Relaxed structures from a DFT study of B on Al's site in AlN (P63mc)

They can include metastable forms and reference structures, such as a clean host or a free molecule. Learned potentials proposed many of the starting structures, and made any amorphous part.

A periodic cell (Al149BN150), relaxed in DD-r2SCAN (23.6% exact exchange):
300
Lattice="15.468 0 0 -7.734 13.3956 0 0 0 14.8518" pbc="T T T"
Al 0.001 1.787 0
Al 6.186 1.773 0.003
Al 12.371 1.787 0
Al -1.548 4.468 0.001
Al 4.638 4.465 0.001
Al 7.733 4.465 0.001
Al 6.186 7.145 0.001
Al -3.053 7.188 0.004
Al -0.044 7.187 0.005
Al 3.081 7.151 0.003
Al 9.291 7.151 0.003
Al -4.583 9.839 0.005
B -1.548 9.824 0.035
Al 1.487 9.839 0.005
Al -3.079 12.445 0.005
Al -0.017 12.445 0.005
Al -6.187 12.502 0.001
Al 3.09 12.502 0.001
Al 6.186 12.5 0
N -1.548 9.824 1.687
N -0.001 1.787 1.891
N 3.095 1.784 1.889
N 6.186 1.785 1.891
N 9.277 1.784 1.889
N 12.372 1.787 1.891
N -1.548 4.464 1.891
N 1.545 4.468 1.889
N 4.639 4.466 1.891
N 7.732 4.466 1.891
N 10.827 4.468 1.889
N -3.09 7.145 1.888
N -0.007 7.145 1.888
N 3.091 7.145 1.891
N 6.186 7.144 1.891
N 9.281 7.145 1.891
N -4.638 9.828 1.888
N 1.542 9.828 1.888
N 4.636 9.823 1.889
N 7.735 9.823 1.889
N -6.19 12.503 1.891
N -3.097 12.498 1.888
N 0.001 12.498 1.888
N 3.093 12.503 1.891
N 6.186 12.502 1.891
Al -3.075 8.942 2.416
Al -0.022 8.942 2.416
Al -1.548 11.586 2.416
Al 1.546 0.893 2.475
Al 4.641 0.888 2.471
Al 7.731 0.888 2.471
Al 10.825 0.893 2.475
Al 13.92 0.893 2.475
Al -0.001 3.573 2.475
Al 3.092 3.572 2.472
Al 6.186 3.571 2.475
Al 9.28 3.572 2.472
Al 12.372 3.573 2.475
Al -1.548 6.249 2.473
Al 1.542 6.255 2.471
Al 4.638 6.252 2.475
Al 7.734 6.252 2.475
Al 10.83 6.255 2.471
Al 3.087 8.932 2.471
Al 6.186 8.931 2.472
Al 9.285 8.932 2.471
Al -4.644 11.611 2.474
Al 1.547 11.611 2.474
Al 4.639 11.609 2.475
Al 7.733 11.609 2.475
N -3.08 8.939 4.324
N -0.016 8.939 4.324
N -1.548 11.592 4.324
N 1.546 0.893 4.367
N 4.64 0.89 4.362
N 7.731 0.89 4.362
N 10.826 0.893 4.367
N 13.92 0.893 4.367
N -0.001 3.573 4.367
N 3.091 3.572 4.365
N 6.186 3.571 4.367
N 9.28 3.572 4.365
N 12.373 3.573 4.367
N -1.548 6.25 4.361
N 1.544 6.254 4.362
N 4.638 6.252 4.367
N 7.733 6.252 4.367
N 10.828 6.254 4.362
N 3.089 8.931 4.362
N 6.186 8.931 4.365
N 9.282 8.931 4.362
N -4.643 11.611 4.361
N 1.547 11.611 4.361
N 4.639 11.609 4.367
N 7.733 11.609 4.367
Al 3.094 1.785 4.95
Al 6.186 1.784 4.949
Al 9.278 1.785 4.95
Al 1.545 4.468 4.95
Al 10.827 4.468 4.95
Al 3.09 7.146 4.949
Al 9.281 7.146 4.949
Al -3.092 7.152 4.933
Al -0.005 7.152 4.933
Al -4.633 9.823 4.933
Al -1.548 9.824 4.944
Al 1.537 9.823 4.933
Al 4.637 9.823 4.95
Al 7.735 9.823 4.95
Al -3.09 12.496 4.933
Al -0.006 12.496 4.933
Al -0.001 1.787 4.951
Al 12.372 1.787 4.951
Al -1.548 4.467 4.951
Al 4.639 4.465 4.95
Al 7.733 4.465 4.95
Al 6.186 7.145 4.95
Al -6.188 12.502 4.951
Al 3.091 12.502 4.951
Al 6.186 12.502 4.951
N -0.001 1.787 6.843
N 3.094 1.785 6.843
N 6.186 1.784 6.842
N 9.278 1.785 6.843
N 12.372 1.787 6.843
N -1.548 4.468 6.844
N 1.546 4.467 6.843
N 4.639 4.465 6.843
N 7.733 4.465 6.843
N 10.826 4.467 6.843
N -3.094 7.149 6.828
N -0.002 7.149 6.828
N 3.091 7.145 6.842
N 6.186 7.145 6.843
N 9.281 7.146 6.842
N -4.638 9.822 6.828
N -1.548 9.824 6.832
N 1.541 9.822 6.828
N 4.637 9.823 6.843
N 7.734 9.823 6.843
N -6.186 12.501 6.844
N -3.092 12.5 6.828
N -0.005 12.5 6.829
N 3.09 12.501 6.844
N 6.186 12.502 6.843
Al 1.547 0.893 7.427
Al 4.64 0.888 7.425
Al 7.732 0.888 7.425
Al 10.825 0.893 7.427
Al 13.92 0.893 7.426
Al -0.001 3.574 7.427
Al 3.092 3.572 7.427
Al 6.186 3.571 7.426
Al 9.28 3.572 7.427
Al 12.373 3.574 7.427
Al -1.548 6.258 7.423
Al 1.541 6.255 7.425
Al 4.638 6.252 7.426
Al 7.734 6.252 7.426
Al 10.83 6.255 7.425
Al -3.095 8.93 7.42
Al -0.001 8.93 7.42
Al 3.087 8.932 7.425
Al 6.186 8.931 7.427
Al 9.284 8.932 7.425
Al -4.636 11.607 7.423
Al -1.548 11.61 7.42
Al 1.54 11.607 7.423
Al 4.638 11.609 7.427
Al 7.734 11.609 7.427
N 1.547 0.893 9.319
N 4.64 0.886 9.32
N 7.732 0.886 9.32
N 10.825 0.893 9.319
N 13.92 0.893 9.318
N -0.001 3.574 9.319
N 3.091 3.572 9.32
N 6.186 3.571 9.319
N 9.28 3.572 9.32
N 12.373 3.574 9.319
N -1.548 6.258 9.321
N 1.54 6.255 9.32
N 4.638 6.252 9.319
N 7.734 6.252 9.319
N 10.832 6.255 9.32
N -3.095 8.93 9.307
N -0.001 8.93 9.307
N 3.086 8.934 9.32
N 6.186 8.932 9.32
N 9.286 8.934 9.32
N -4.636 11.606 9.321
N -1.548 11.61 9.307
N 1.539 11.606 9.321
N 4.638 11.609 9.319
N 7.734 11.609 9.319
Al -0.001 1.787 9.902
Al 3.094 1.784 9.904
Al 6.186 1.783 9.903
Al 9.277 1.784 9.904
Al 12.372 1.787 9.902
Al -1.548 4.469 9.901
Al 1.545 4.468 9.904
Al 4.639 4.465 9.903
Al 7.733 4.465 9.903
Al 10.827 4.468 9.904
Al 3.09 7.146 9.903
Al 6.186 7.145 9.903
Al 9.282 7.146 9.903
Al -3.093 7.155 9.912
Al -0.003 7.155 9.912
Al -4.632 9.82 9.912
Al -1.548 9.824 9.885
Al 1.536 9.82 9.912
Al 4.636 9.823 9.904
Al 7.736 9.823 9.904
Al -6.185 12.501 9.901
Al -3.087 12.496 9.912
Al -0.009 12.496 9.912
Al 3.089 12.501 9.9
Al 6.186 12.502 9.902
N 0 1.787 11.793
N 3.098 1.782 11.798
N 6.186 1.783 11.794
N 9.274 1.782 11.798
N 12.372 1.787 11.793
N -1.548 4.47 11.792
N 1.545 4.472 11.798
N 4.639 4.466 11.794
N 7.732 4.466 11.794
N 10.827 4.472 11.798
N 3.09 7.146 11.794
N 6.186 7.144 11.794
N 9.282 7.146 11.794
N -3.09 7.165 11.812
N -0.006 7.166 11.812
N -4.621 9.818 11.812
N -1.548 9.824 11.756
N 1.525 9.818 11.812
N 4.633 9.821 11.798
N 7.739 9.821 11.798
N -6.184 12.5 11.792
N -3.079 12.488 11.812
N -0.017 12.488 11.812
N 3.088 12.5 11.792
N 6.186 12.501 11.793
Al 1.547 0.892 12.377
Al 4.645 0.882 12.382
Al 7.727 0.882 12.382
Al 10.825 0.892 12.377
Al 13.92 0.893 12.377
Al -0.002 3.574 12.377
Al 3.092 3.572 12.378
Al 6.186 3.57 12.377
Al 9.279 3.572 12.378
Al 12.374 3.574 12.377
Al -1.548 6.255 12.382
Al 1.539 6.262 12.382
Al 4.637 6.253 12.377
Al 7.735 6.253 12.377
Al 10.833 6.262 12.382
Al 3.079 8.931 12.382
Al 6.186 8.931 12.378
Al 9.292 8.931 12.382
Al -3.052 8.955 12.416
Al -0.044 8.955 12.416
Al -4.639 11.608 12.382
Al -1.548 11.56 12.416
Al 1.543 11.608 12.382
Al 4.637 11.609 12.377
Al 7.735 11.609 12.377
N 1.547 0.892 14.267
N 4.654 0.855 14.273
N 7.718 0.855 14.273
N 10.824 0.892 14.267
N 13.92 0.893 14.269
N -0.002 3.575 14.267
N 3.09 3.571 14.27
N 6.186 3.565 14.27
N 9.281 3.571 14.27
N 12.373 3.575 14.267
N -1.548 6.25 14.267
N 1.519 6.283 14.273
N 4.633 6.255 14.27
N 7.739 6.255 14.269
N 10.852 6.284 14.273
N 3.052 8.937 14.273
N 6.186 8.933 14.27
N 9.32 8.937 14.273
N -2.916 9.034 14.337
N -0.18 9.034 14.337
N -1.548 11.404 14.337
N -4.643 11.611 14.267
N 1.547 11.611 14.267
N 4.637 11.609 14.267
N 7.735 11.609 14.267
Al 3.1 1.774 14.85
Al 9.271 1.774 14.85
Al 1.539 4.479 14.85
Al 10.833 4.479 14.85
Al 4.624 9.823 14.85
Al 7.747 9.823 14.85

A periodic cell (Al149BN150, charge +1, net moment 1 μB), relaxed in r2SCAN:
300
Lattice="15.5355 0 0 -7.7677 13.4541 0 0 0 14.9367" pbc="T T T"
Al -0.002 1.794 0.006
Al 3.104 1.792 0.004
Al 6.211 1.793 0
Al 9.32 1.794 0.001
Al 12.428 1.795 0.003
Al -1.556 4.489 0.007
Al 1.55 4.484 0.004
Al 4.657 4.483 0.002
Al 7.764 4.483 0.004
Al 10.873 4.488 0.007
Al -3.11 7.174 0.005
Al 3.104 7.175 0
Al 6.21 7.175 0.004
Al 9.32 7.176 0.007
Al -4.664 9.866 0.005
Al 4.66 9.867 0.001
Al 7.769 9.865 0.007
Al -6.213 12.554 0.007
Al 6.214 12.558 0.003
N 0.001 1.796 1.909
N 3.105 1.792 1.905
N 6.212 1.793 1.9
N 9.324 1.799 1.901
N 12.43 1.799 1.904
N -1.555 4.496 1.913
N 1.55 4.485 1.905
N 4.658 4.484 1.902
N 7.766 4.485 1.904
N 10.875 4.495 1.911
N -3.108 7.181 1.905
N -0.007 7.174 1.9
N 3.104 7.176 1.9
N 6.213 7.175 1.904
N 9.325 7.178 1.914
N -4.657 9.864 1.905
N -1.547 9.871 1.897
N 1.559 9.869 1.888
N 4.665 9.867 1.901
N 7.776 9.863 1.911
N -6.206 12.551 1.913
N -3.113 12.553 1.9
N 0.004 12.562 1.888
N 3.111 12.56 1.899
N 6.219 12.558 1.904
Al 1.554 0.894 2.496
Al 4.659 0.897 2.487
Al 7.77 0.902 2.484
Al 10.877 0.9 2.489
Al 13.982 0.898 2.493
Al -0.003 3.591 2.496
Al 3.104 3.587 2.491
Al 6.211 3.588 2.489
Al 9.321 3.592 2.491
Al 12.429 3.592 2.495
Al -1.561 6.288 2.507
Al 1.552 6.279 2.487
Al 4.658 6.278 2.489
Al 7.765 6.278 2.491
Al 10.879 6.286 2.505
Al -3.101 8.974 2.476
Al 0.012 8.97 2.47
Al 3.112 8.97 2.484
Al 6.217 8.969 2.491
Al 9.329 8.971 2.505
Al -4.657 11.65 2.507
Al -1.548 11.672 2.47
Al 1.558 11.664 2.479
Al 4.664 11.662 2.489
Al 7.77 11.66 2.495
N 1.555 0.886 4.401
N 4.659 0.893 4.39
N 7.773 0.906 4.385
N 10.879 0.903 4.39
N 13.983 0.899 4.394
N -0.01 3.595 4.401
N 3.102 3.586 4.392
N 6.211 3.588 4.39
N 9.326 3.599 4.394
N 12.429 3.596 4.397
N -1.578 6.307 4.43
N 1.548 6.281 4.39
N 4.658 6.278 4.39
N 7.767 6.279 4.392
N 10.889 6.301 4.421
N -3.08 8.986 4.378
N 0.021 8.97 4.367
N 3.117 8.97 4.385
N 6.225 8.969 4.394
N 9.347 8.972 4.421
N -4.649 11.627 4.43
N -1.543 11.68 4.367
N 1.56 11.665 4.383
N 4.667 11.662 4.39
N 7.775 11.658 4.397
Al -1.527 9.883 4.903
Al 0 1.795 4.982
Al 3.106 1.792 4.979
Al 6.214 1.794 4.975
Al 9.327 1.802 4.975
Al 12.432 1.799 4.98
Al -1.562 4.5 4.99
Al 1.551 4.486 4.979
Al 4.657 4.483 4.978
Al 7.764 4.484 4.978
Al 10.879 4.494 4.979
Al -3.117 7.236 5.012
Al 0.004 7.184 4.975
Al 3.107 7.177 4.975
Al 6.21 7.174 4.978
Al 9.312 7.171 4.986
Al -4.614 9.829 5.012
Al 1.568 9.872 4.965
Al 4.669 9.869 4.975
Al 7.777 9.867 4.979
Al -6.206 12.544 4.99
Al -3.098 12.557 4.975
Al 0.012 12.569 4.965
Al 3.115 12.563 4.975
Al 6.22 12.559 4.98
N -1.328 9.998 6.786
N 0.002 1.796 6.883
N 3.104 1.789 6.879
N 6.211 1.79 6.877
N 9.329 1.805 6.877
N 12.434 1.806 6.882
N -1.577 4.54 6.892
N 1.547 4.486 6.879
N 4.654 4.482 6.879
N 7.762 4.48 6.88
N 10.883 4.51 6.883
N -0.006 7.182 6.877
N 3.101 7.176 6.877
N 6.206 7.175 6.88
N 9.297 7.163 6.887
N 1.578 9.873 6.869
N 4.674 9.869 6.877
N 7.793 9.862 6.883
N -6.179 12.511 6.892
N -3.105 12.55 6.877
N 0.017 12.576 6.869
N 3.117 12.564 6.877
N 6.227 12.557 6.882
N -3.171 7.4 6.987
N -4.499 9.701 6.987
Al 1.558 0.882 7.468
Al 4.654 0.9 7.468
Al 7.774 0.916 7.468
Al 10.881 0.903 7.469
Al 13.984 0.899 7.472
Al -0.012 3.601 7.468
Al 3.1 3.584 7.469
Al 6.206 3.584 7.469
Al 9.32 3.595 7.47
Al 12.427 3.598 7.477
Al -1.568 6.342 7.494
Al 1.553 6.273 7.468
Al 4.653 6.275 7.469
Al 7.743 6.265 7.475
Al 10.83 6.28 7.49
Al 0.064 8.946 7.479
Al 9.299 8.931 7.49
Al 3.126 8.967 7.468
Al 6.219 8.966 7.47
Al -4.614 11.617 7.494
Al -1.543 11.729 7.479
Al 1.566 11.668 7.464
Al 4.668 11.664 7.469
Al 7.775 11.656 7.477
B -3.52 8.732 7.655
N -3.178 8.929 9.132
N 1.55 0.891 9.367
N 4.655 0.893 9.366
N 7.763 0.893 9.366
N 10.872 0.897 9.368
N 13.979 0.896 9.37
N -0.008 3.59 9.367
N 3.1 3.585 9.368
N 6.207 3.584 9.368
N 9.315 3.586 9.369
N 12.422 3.59 9.373
N -1.562 6.284 9.375
N 1.546 6.277 9.366
N 4.653 6.276 9.368
N 7.755 6.272 9.373
N 10.854 6.27 9.374
N -0.01 8.96 9.358
N 3.101 8.968 9.366
N 6.209 8.966 9.369
N 9.303 8.958 9.374
N -4.661 11.652 9.375
N -1.567 11.657 9.358
N 1.549 11.658 9.362
N 4.659 11.659 9.368
N 7.765 11.655 9.373
Al -3.122 7.151 9.936
Al -4.691 9.867 9.936
Al -1.581 9.851 9.874
Al -0.003 1.793 9.958
Al 3.101 1.792 9.96
Al 6.209 1.792 9.959
Al 9.318 1.791 9.96
Al 12.426 1.792 9.962
Al -1.558 4.48 9.961
Al 1.549 4.482 9.96
Al 4.654 4.482 9.96
Al 7.758 4.478 9.964
Al 10.866 4.472 9.969
Al 0 7.168 9.966
Al 3.102 7.173 9.959
Al 6.203 7.172 9.964
Al 9.299 7.164 9.975
Al 1.55 9.868 9.958
Al 4.656 9.867 9.96
Al 7.752 9.866 9.969
Al -6.221 12.557 9.961
Al -3.114 12.562 9.966
Al -0.001 12.554 9.958
Al 3.106 12.557 9.957
Al 6.211 12.557 9.962
N -3.117 7.187 11.828
N -1.587 9.848 11.789
N -4.657 9.853 11.828
N -0.002 1.794 11.859
N 3.103 1.791 11.859
N 6.209 1.791 11.858
N 9.317 1.792 11.858
N 12.426 1.794 11.861
N -1.56 4.486 11.858
N 1.548 4.484 11.859
N 4.655 4.483 11.859
N 7.763 4.482 11.862
N 10.871 4.484 11.863
N -0.006 7.172 11.856
N 3.101 7.174 11.858
N 6.209 7.174 11.862
N 9.313 7.171 11.864
N 1.542 9.864 11.852
N 4.656 9.865 11.858
N 7.764 9.864 11.863
N -6.217 12.552 11.858
N -3.114 12.555 11.856
N -0.008 12.55 11.852
N 3.103 12.556 11.855
N 6.212 12.556 11.861
Al 7.762 0.894 12.446
Al 10.872 0.896 12.449
Al 3.102 3.586 12.45
Al -1.561 6.279 12.441
Al 10.868 6.278 12.448
Al -0.017 8.969 12.426
Al 3.101 8.968 12.446
Al 9.316 8.965 12.448
Al -1.563 11.648 12.426
Al -4.665 11.655 12.441
Al 1.551 11.66 12.444
Al 4.658 11.66 12.449
Al 1.55 0.895 12.452
Al 4.656 0.896 12.451
Al 13.98 0.897 12.451
Al -0.005 3.587 12.452
Al 6.208 3.585 12.45
Al 9.316 3.585 12.454
Al 12.425 3.586 12.455
Al 1.55 6.276 12.451
Al 4.654 6.276 12.45
Al 7.759 6.274 12.457
Al -3.116 8.965 12.451
Al 6.209 8.968 12.454
Al 7.764 11.659 12.455
N 4.657 0.893 14.349
N 7.766 0.897 14.345
N 10.874 0.898 14.348
N 6.211 3.587 14.35
N -1.562 6.281 14.341
N 1.548 6.279 14.349
N 4.657 6.278 14.35
N 10.875 6.282 14.347
N -3.109 8.969 14.345
N -0.009 8.972 14.331
N 3.105 8.969 14.345
N 9.323 8.969 14.347
N -4.664 11.653 14.341
N -1.557 11.653 14.331
N 1.553 11.661 14.341
N 4.66 11.66 14.348
N 1.551 0.893 14.353
N 13.981 0.897 14.352
N -0.005 3.589 14.353
N 3.102 3.586 14.35
N 9.32 3.59 14.353
N 12.426 3.591 14.355
N 7.767 6.279 14.356
N 6.214 8.969 14.353
N 7.768 11.658 14.355
Al -0.007 7.175 14.931
Al -1.554 9.867 14.934
Al 1.552 9.867 14.924
Al -3.112 12.553 14.931
Al -0.001 12.557 14.924
Al 3.107 12.558 14.935

A periodic cell (Al149BN150), relaxed in r2SCAN:
300
Lattice="15.5355 0 0 -7.7677 13.4541 0 0 0 14.9367" pbc="T T T"
Al 0.001 1.795 0.001
Al 3.114 1.782 -0.001
Al 6.213 1.781 0.003
Al 9.312 1.782 -0.001
Al 12.425 1.795 0.001
Al -1.555 4.487 0.002
Al 1.545 4.498 -0.001
Al 4.659 4.485 0.002
Al 7.767 4.485 0.002
Al 10.88 4.498 -0.001
Al -3.066 7.218 0.005
Al -0.043 7.218 0.005
Al 3.095 7.182 0.004
Al 6.213 7.176 0.002
Al 9.331 7.182 0.004
Al -4.604 9.882 0.005
B -1.555 9.867 0.035
Al 1.494 9.882 0.005
Al 4.645 9.866 -0.001
Al 7.781 9.866 -0.001
Al -3.093 12.5 0.005
Al -0.017 12.5 0.005
Al -6.214 12.556 0.002
Al 3.104 12.556 0.002
Al 6.213 12.555 0.001
N -1.555 9.867 1.695
N -0.001 1.795 1.901
N 3.108 1.792 1.899
N 6.213 1.792 1.901
N 9.318 1.792 1.899
N 12.426 1.795 1.901
N -1.555 4.484 1.901
N 1.552 4.488 1.899
N 4.66 4.485 1.901
N 7.766 4.485 1.901
N 10.874 4.488 1.899
N -3.103 7.176 1.897
N -0.006 7.176 1.898
N 3.104 7.176 1.901
N 6.213 7.175 1.901
N 9.321 7.177 1.901
N -4.659 9.871 1.898
N 1.549 9.871 1.898
N 4.656 9.866 1.899
N 7.769 9.865 1.899
N -6.217 12.558 1.901
N -3.11 12.553 1.898
N 0.001 12.553 1.898
N 3.107 12.558 1.901
N 6.213 12.556 1.901
Al -3.088 8.981 2.431
Al -0.021 8.981 2.431
Al -1.555 11.637 2.431
Al 1.553 0.897 2.49
Al 4.661 0.892 2.486
Al 7.765 0.892 2.486
Al 10.873 0.897 2.49
Al 13.98 0.897 2.49
Al -0.001 3.589 2.49
Al 3.105 3.588 2.487
Al 6.213 3.587 2.49
Al 9.32 3.588 2.487
Al 12.426 3.589 2.49
Al -1.555 6.277 2.489
Al 1.549 6.283 2.486
Al 4.658 6.279 2.49
Al 7.768 6.279 2.49
Al 10.877 6.283 2.486
Al 3.101 8.971 2.486
Al 6.213 8.97 2.487
Al 9.325 8.971 2.486
Al -4.664 11.661 2.489
Al 1.554 11.661 2.489
Al 4.659 11.66 2.49
Al 7.767 11.66 2.49
N -3.093 8.978 4.348
N -0.016 8.978 4.348
N -1.555 11.643 4.348
N 1.553 0.897 4.391
N 4.661 0.894 4.386
N 7.765 0.894 4.387
N 10.873 0.897 4.391
N 13.98 0.897 4.391
N -0.001 3.588 4.391
N 3.105 3.587 4.389
N 6.213 3.587 4.391
N 9.321 3.587 4.389
N 12.427 3.589 4.391
N -1.555 6.277 4.385
N 1.55 6.281 4.386
N 4.659 6.279 4.391
N 7.767 6.279 4.391
N 10.875 6.281 4.386
N 3.103 8.97 4.386
N 6.213 8.97 4.389
N 9.323 8.97 4.387
N -4.664 11.661 4.385
N 1.554 11.661 4.385
N 4.659 11.66 4.391
N 7.767 11.66 4.391
Al -0.001 1.794 4.98
Al 3.107 1.793 4.979
Al 6.213 1.792 4.978
Al 9.318 1.793 4.979
Al 12.426 1.794 4.98
Al -1.555 4.486 4.98
Al 1.552 4.487 4.979
Al 4.659 4.485 4.98
Al 7.767 4.485 4.98
Al 10.874 4.487 4.979
Al -3.105 7.183 4.962
Al -0.005 7.183 4.962
Al 3.104 7.177 4.978
Al 6.213 7.176 4.98
Al 9.322 7.177 4.978
Al -4.654 9.866 4.962
Al -1.555 9.866 4.973
Al 1.544 9.866 4.962
Al 4.657 9.866 4.979
Al 7.768 9.866 4.979
Al -6.215 12.557 4.98
Al -3.103 12.55 4.962
Al -0.006 12.55 4.962
Al 3.105 12.557 4.98
Al 6.213 12.557 4.98
N -0.001 1.794 6.881
N 3.107 1.793 6.881
N 6.213 1.792 6.88
N 9.318 1.793 6.881
N 12.426 1.794 6.881
N -1.555 4.488 6.882
N 1.552 4.487 6.881
N 4.659 4.485 6.881
N 7.767 4.485 6.881
N 10.873 4.487 6.881
N -3.107 7.18 6.867
N -0.002 7.18 6.867
N 3.104 7.177 6.88
N 6.213 7.176 6.881
N 9.321 7.177 6.88
N -4.658 9.865 6.867
N -1.555 9.867 6.87
N 1.548 9.865 6.867
N 4.658 9.866 6.881
N 7.768 9.865 6.881
N -6.213 12.556 6.882
N -3.105 12.554 6.867
N -0.005 12.554 6.867
N 3.103 12.556 6.882
N 6.213 12.557 6.881
Al 1.553 0.897 7.47
Al 4.66 0.892 7.468
Al 7.765 0.892 7.468
Al 10.872 0.897 7.47
Al 13.98 0.897 7.47
Al -0.001 3.589 7.47
Al 3.105 3.588 7.471
Al 6.213 3.587 7.469
Al 9.32 3.588 7.471
Al 12.427 3.589 7.47
Al -1.555 6.285 7.466
Al 1.548 6.282 7.468
Al 4.658 6.279 7.469
Al 7.767 6.279 7.469
Al 10.877 6.282 7.468
Al -3.109 8.969 7.463
Al -0.001 8.969 7.463
Al 3.101 8.971 7.468
Al 6.213 8.97 7.471
Al 9.325 8.971 7.468
Al -4.657 11.657 7.466
Al -1.555 11.661 7.463
Al 1.547 11.657 7.466
Al 4.658 11.66 7.47
Al 7.767 11.66 7.47
N 1.553 0.896 9.371
N 4.66 0.89 9.373
N 7.766 0.89 9.373
N 10.872 0.896 9.371
N 13.981 0.897 9.371
N -0.001 3.589 9.371
N 3.105 3.587 9.373
N 6.213 3.586 9.371
N 9.321 3.587 9.373
N 12.427 3.589 9.371
N -1.555 6.286 9.373
N 1.547 6.283 9.373
N 4.658 6.28 9.371
N 7.768 6.28 9.371
N 10.879 6.283 9.373
N -3.109 8.97 9.36
N -0.001 8.97 9.36
N 3.1 8.973 9.373
N 6.213 8.971 9.373
N 9.326 8.973 9.373
N -4.656 11.657 9.373
N -1.555 11.661 9.36
N 1.546 11.657 9.373
N 4.658 11.66 9.371
N 7.768 11.66 9.371
Al -1.555 9.867 9.943
Al -0.001 1.794 9.959
Al 3.108 1.792 9.961
Al 6.213 1.791 9.96
Al 9.318 1.792 9.961
Al 12.426 1.794 9.959
Al -1.555 4.489 9.958
Al 1.551 4.488 9.961
Al 4.659 4.485 9.96
Al 7.766 4.485 9.96
Al 10.874 4.488 9.961
Al -3.106 7.186 9.97
Al -0.003 7.186 9.97
Al 3.103 7.177 9.96
Al 6.213 7.176 9.96
Al 9.322 7.177 9.96
Al -4.652 9.863 9.97
Al 1.543 9.863 9.97
Al 4.656 9.866 9.961
Al 7.769 9.866 9.961
Al -6.212 12.555 9.958
Al -3.101 12.551 9.97
Al -0.009 12.551 9.97
Al 3.102 12.555 9.958
Al 6.213 12.557 9.959
N -1.555 9.867 11.823
N 0 1.795 11.86
N 3.111 1.79 11.864
N 6.213 1.791 11.861
N 9.315 1.79 11.864
N 12.426 1.795 11.86
N -1.555 4.49 11.859
N 1.551 4.491 11.864
N 4.66 4.485 11.861
N 7.766 4.485 11.861
N 10.874 4.492 11.864
N -3.103 7.196 11.878
N -0.006 7.196 11.878
N 3.103 7.177 11.861
N 6.213 7.176 11.861
N 9.323 7.177 11.861
N -4.642 9.86 11.878
N 1.532 9.86 11.878
N 4.653 9.864 11.864
N 7.772 9.864 11.864
N -3.093 12.543 11.878
N -0.017 12.543 11.878
N -6.211 12.555 11.859
N 3.102 12.555 11.859
N 6.213 12.556 11.86
Al 1.554 0.896 12.449
Al 10.872 0.896 12.449
Al 13.98 0.897 12.449
Al -0.002 3.59 12.449
Al 3.106 3.588 12.45
Al 6.213 3.585 12.449
Al 9.32 3.588 12.45
Al 12.428 3.59 12.449
Al 4.657 6.28 12.449
Al 7.769 6.28 12.449
Al 6.213 8.97 12.45
Al 4.657 11.66 12.449
Al 7.768 11.66 12.449
Al 4.665 0.886 12.453
Al 7.76 0.886 12.453
Al -1.555 6.282 12.454
Al 1.545 6.29 12.453
Al 10.88 6.29 12.453
Al -3.066 8.994 12.487
Al -0.044 8.994 12.487
Al 3.093 8.97 12.453
Al 9.333 8.97 12.453
Al -1.555 11.611 12.487
Al -4.659 11.659 12.454
Al 1.549 11.659 12.454
N 1.554 0.896 14.348
N 10.872 0.896 14.348
N 13.98 0.897 14.349
N -0.002 3.59 14.348
N 12.427 3.59 14.348
N -1.555 6.277 14.348
N -4.664 11.661 14.348
N 1.554 11.661 14.348
N 4.657 11.66 14.348
N 7.769 11.66 14.348
N 4.674 0.859 14.353
N 7.752 0.859 14.353
N 3.104 3.587 14.35
N 6.213 3.581 14.35
N 9.322 3.587 14.35
N 1.526 6.311 14.353
N 4.653 6.282 14.35
N 7.773 6.282 14.35
N 10.899 6.311 14.353
N 3.065 8.976 14.353
N 6.213 8.972 14.35
N 9.36 8.976 14.353
N -2.929 9.073 14.418
N -0.18 9.073 14.418
N -1.555 11.454 14.418
